Relaxed structures: P4/mmm MnIr(112) on Ibam SiS2(010)

3 cells of MnIr(112) on 2 of SiS2(010), with [11-1] along [001]; the film is strained by +4.7% and −3.6% in the plane and −0.6% along its normal. The learned potential PET-MAD placed the film on the substrate, for up to three pairs of terminations. DFT then relaxed up to 6 Å on each side of the interface, with the rest of the substrate held and the rest of the film rigid, and the same atoms of each slab alone.

The interface (27 Ir, 27 Mn, 32 S and 16 Si atoms), relaxed in r2SCAN+rVV10:
102
Lattice="5.5245 0 0 0 11.1591 0 0 0 43.2" pbc="T T F"
S 2.76 1.646 7.368
S 5.522 3.941 7.372
S 2.76 7.226 7.368
S 5.522 9.521 7.372
Si 1.379 2.792 8.521
Si 4.141 2.793 8.521
Si 1.379 8.371 8.521
Si 4.141 8.373 8.521
S 5.522 1.631 9.658
S 2.759 3.947 9.663
S 5.522 7.211 9.658
S 2.759 9.527 9.663
S 2.762 1.167 12.232
S 0 4.412 12.232
S 2.762 6.747 12.232
S 0 9.992 12.232
Si 1.381 0 13.36
Si 4.143 0 13.36
Si 1.381 5.58 13.36
Si 4.143 5.58 13.36
S 0 1.167 14.488
S 2.762 4.412 14.488
S 0 6.747 14.488
S 2.762 9.992 14.488
S 2.762 1.623 16.978
S 0 3.957 16.978
S 2.762 7.202 16.978
S 0 9.537 16.978
Si 1.381 2.79 18.107
Si 4.143 2.79 18.107
Si 1.381 8.369 18.107
Si 4.143 8.369 18.107
S 0 1.623 19.235
S 2.762 3.957 19.235
S 0 7.202 19.235
S 2.762 9.537 19.235
S 2.601 1.039 21.608
S 0.252 10.102 21.575
S 5.416 4.501 21.979
S 2.632 6.273 21.992
Si 4.15 11.048 22.414
Si 1.506 11.005 23.15
Si 1.148 5.606 23.344
Si 4.117 5.568 23.308
S 3 9.414 23.251
S 5.434 7.461 23.472
S 4.899 1.474 23.635
S 2.167 2.884 24.529
Ir 0.975 0.836 25.237
Mn 3.594 8.38 25.389
Mn 3.667 0.915 25.51
Ir 0.946 4.621 25.453
Mn 3.717 4.556 25.454
Ir 0.763 8.265 25.483
Mn 2.179 6.47 26.734
Mn 2.172 10.153 26.748
Ir 5.005 10.21 26.731
Mn 2.196 2.725 26.832
Ir 5.038 2.741 26.818
Ir 4.958 6.421 26.789
Mn 0.771 0.86 28.058
Ir 3.51 0.854 28.087
Mn 0.735 4.612 28.126
Ir 3.492 4.598 28.093
Mn 0.737 8.318 28.097
Ir 3.505 8.331 28.071
Ir 2.04 2.731 29.415
Mn 4.796 2.728 29.397
Ir 2.044 6.459 29.413
Mn 4.793 6.465 29.39
Ir 2.04 10.175 29.421
Mn 4.81 10.168 29.387
Ir 0.58 0.874 30.741
Mn 3.342 0.874 30.741
Ir 0.58 4.593 30.741
Mn 3.342 4.593 30.741
Ir 0.58 8.313 30.741
Mn 3.342 8.313 30.741
Mn 1.865 2.733 32.049
Ir 4.627 2.733 32.049
Mn 1.865 6.453 32.049
Ir 4.627 6.453 32.049
Mn 1.865 10.173 32.049
Ir 4.627 10.173 32.049
Mn 0.387 0.874 33.357
Ir 3.149 0.874 33.357
Mn 0.387 4.593 33.357
Ir 3.149 4.593 33.357
Mn 0.387 8.313 33.357
Ir 3.149 8.313 33.357
Ir 1.672 2.733 34.664
Mn 4.434 2.733 34.664
Ir 1.672 6.453 34.664
Mn 4.434 6.453 34.664
Ir 1.672 10.173 34.664
Mn 4.434 10.173 34.664
Ir 0.195 0.874 35.972
Mn 2.957 0.874 35.972
Ir 0.195 4.593 35.972
Mn 2.957 4.593 35.972
Ir 0.195 8.313 35.972
Mn 2.957 8.313 35.972

The strained slab of P4/mmm MnIr(112) alone (27 Ir and 27 Mn atoms), relaxed in r2SCAN+rVV10:
54
Lattice="5.5245 0 0 0 11.1591 0 0 0 24" pbc="T T F"
Mn 3.617 0.777 6.699
Mn 3.617 4.497 6.699
Mn 3.617 8.217 6.699
Ir 0.877 0.777 6.846
Ir 0.877 4.497 6.846
Ir 0.877 8.217 6.846
Mn 2.193 2.637 8.03
Ir 4.96 2.637 7.99
Mn 2.193 6.357 8.03
Ir 4.96 6.357 7.99
Mn 2.193 10.076 8.03
Ir 4.96 10.076 7.99
Mn 0.708 0.777 9.371
Ir 3.482 0.777 9.362
Mn 0.708 4.497 9.371
Ir 3.482 4.497 9.362
Mn 0.708 8.217 9.371
Ir 3.482 8.217 9.362
Ir 2.014 2.637 10.692
Mn 4.762 2.637 10.66
Ir 2.014 6.357 10.692
Mn 4.762 6.357 10.66
Ir 2.014 10.076 10.692
Mn 4.762 10.076 10.66
Ir 0.539 0.777 12
Mn 3.301 0.777 12
Ir 0.539 4.497 12
Mn 3.301 4.497 12
Ir 0.539 8.217 12
Mn 3.301 8.217 12
Mn 1.824 2.637 13.308
Ir 4.586 2.637 13.308
Mn 1.824 6.357 13.308
Ir 4.586 6.357 13.308
Mn 1.824 10.076 13.308
Ir 4.586 10.076 13.308
Mn 0.346 0.777 14.615
Ir 3.108 0.777 14.615
Mn 0.346 4.497 14.615
Ir 3.108 4.497 14.615
Mn 0.346 8.217 14.615
Ir 3.108 8.217 14.615
Ir 1.631 2.637 15.923
Mn 4.393 2.637 15.923
Ir 1.631 6.357 15.923
Mn 4.393 6.357 15.923
Ir 1.631 10.076 15.923
Mn 4.393 10.076 15.923
Ir 0.154 0.777 17.231
Mn 2.916 0.777 17.231
Ir 0.154 4.497 17.231
Mn 2.916 4.497 17.231
Ir 0.154 8.217 17.231
Mn 2.916 8.217 17.231
